Relaxed structures: Fm-3m CeO2(111) on P-3m1 Pd3P2S8(0001)

3 cells of CeO2(111) on 1 of Pd3P2S8(0001), with [11-2] along [11-20]; the film is strained by +3.4% and +3.4% in the plane and −3.3% along its normal. The learned potential PET-MAD placed the film on the substrate, for up to three pairs of terminations. DFT then relaxed up to 6 Å on each side of the interface, with the rest of the substrate held and the rest of the film rigid, and the same atoms of each slab alone.

The strained slab of Fm-3m CeO2(111) alone (18 Ce and 36 O atoms), relaxed in r2SCAN+rVV10:
54
Lattice="6.8632 0 0 -3.4316 5.9437 0 0 0 30.24" pbc="T T F"
O -1.079 2.006 6.922
O 2.253 3.931 6.92
O -1.084 5.857 6.92
Ce 1.161 1.977 7.606
Ce -2.224 3.932 7.607
Ce 1.162 5.885 7.608
O 3.463 1.949 8.34
O -3.401 5.91 8.34
O 0.03 3.933 8.395
O 1.179 1.943 9.836
O -2.264 3.931 9.837
O 1.18 5.92 9.837
Ce 3.463 1.95 10.597
Ce 0.031 3.931 10.622
Ce -3.4 5.912 10.597
O -1.111 1.953 11.353
O 2.316 3.931 11.352
O -1.111 5.91 11.352
O 3.463 1.95 12.881
O 0.031 3.931 12.881
O -3.4 5.912 12.881
Ce -1.113 1.95 13.629
Ce 2.319 3.931 13.629
Ce -1.113 5.912 13.629
O 1.175 1.949 14.376
O -2.257 3.93 14.376
O 1.175 5.912 14.376
O -1.113 1.95 15.907
O 2.319 3.931 15.907
O -1.113 5.912 15.907
Ce 1.175 1.95 16.654
Ce -2.257 3.931 16.654
Ce 1.175 5.912 16.654
O 3.462 1.949 17.402
O 0.031 3.93 17.402
O -3.401 5.912 17.402
O 1.175 1.948 18.931
O -2.257 3.929 18.931
O 1.175 5.91 18.931
Ce 3.459 1.952 19.67
Ce 0.027 3.933 19.67
Ce -3.405 5.915 19.67
O -1.113 1.948 20.424
O 2.319 3.929 20.424
O -1.113 5.91 20.424
O 3.463 1.948 21.888
O 0.031 3.93 21.888
O -3.401 5.911 21.888
Ce -1.114 1.947 22.658
Ce 2.317 3.928 22.658
Ce -1.114 5.909 22.658
O 1.174 1.95 23.322
O -2.257 3.931 23.322
O 1.174 5.912 23.322
